Relaxed crystal structures

HfNi3Ge2 (C2/m), no spin, relaxed in r2SCAN:
{"group": "C2/m", "cell": {"a": 15.324, "b": 3.716, "c": 9.112, "beta": 108.37}, "sites": [["Hf", "2a", 0, 0, 0], ["Hf", "4i", 0.1532, 0, 0.6952], ["Ni", "2d", 0, 0.5, 0.5], ["Ni", "4i", 0.0399, 0, 0.3389], ["Ni", "4i", 0.2142, 0, 0.3931], ["Ni", "4i", 0.3156, 0, 0.0275], ["Ni", "4i", 0.3865, 0, 0.8092], ["Ge", "4i", 0.1987, 0, 0.1353], ["Ge", "4i", 0.3615, 0, 0.5435], ["Ge", "4i", 0.4579, 0, 0.2115]]}

Tb3Ni6Ge2 (Im-3m), relaxed in r2SCAN:
{"group": "Im-3m", "cell": {"a": 8.803}, "sites": [["Tb", "12e", 0.2876, 0, 0], ["Ni", "24h", 0, 0.3347, 0.3347], ["Ge", "8c", 0.25, 0.25, 0.25]]}

ZrNi3Ge2 (C2/m), relaxed in PBEsol:
{"group": "C2/m", "cell": {"a": 15.281, "b": 3.728, "c": 9.087, "beta": 108.38}, "sites": [["Zr", "2a", 0, 0, 0], ["Zr", "4i", 0.1538, 0, 0.6979], ["Ni", "2d", 0, 0.5, 0.5], ["Ni", "4i", 0.0405, 0, 0.3425], ["Ni", "4i", 0.213, 0, 0.3934], ["Ni", "4i", 0.3161, 0, 0.0267], ["Ni", "4i", 0.3839, 0, 0.8057], ["Ge", "4i", 0.1985, 0, 0.1344], ["Ge", "4i", 0.361, 0, 0.5415], ["Ge", "4i", 0.4595, 0, 0.2113]]}

ScZn2Ge2 (Cmcm), relaxed in r2SCAN:
{"group": "Cmcm", "cell": {"a": 3.881, "b": 21.927, "c": 3.882}, "sites": [["Sc", "4c", 0, 0.1508, 0.25], ["Zn", "4c", 0, 0.5431, 0.25], ["Zn", "4c", 0, 0.9588, 0.25], ["Ge", "4c", 0, 0.3769, 0.25], ["Ge", "4c", 0, 0.7496, 0.25]]}

ScZn2Ge2 (P-3m1), relaxed in r2SCAN:
{"group": "P-3m1", "cell": {"a": 4.08, "c": 6.439}, "sites": [["Sc", "1a", 0, 0, 0], ["Zn", "2d", "1/3", "2/3", 0.6405], ["Ge", "2d", "1/3", "2/3", 0.2367]]}
